Relaxed structures from a DFT study of a free-standing 0.48 nm thick (0001) film of MoP (P-6m2); 3 atomic layers, both faces Mo-terminated

They can include metastable forms, forms that only their symmetry keeps from distorting, and reference structures, such as a clean host or a free molecule. Many lattices were held, and may come from another functional.

A film (2 Mo and 1 P atoms), relaxed in PBEsol:
3
Lattice="3.2359 0 0 1.618 2.8024 0 0 0 18.2" pbc="T T F"
Mo 0 0 7.657
P 1.618 0.934 9.1
Mo 0 0 10.543

A film (2 Mo and 1 P atoms), relaxed in r2SCAN:
3
Lattice="3.2359 0 0 1.618 2.8024 0 0 0 18.2" pbc="T T F"
Mo 0 0 7.642
P 1.618 0.934 9.1
Mo 0 0 10.558
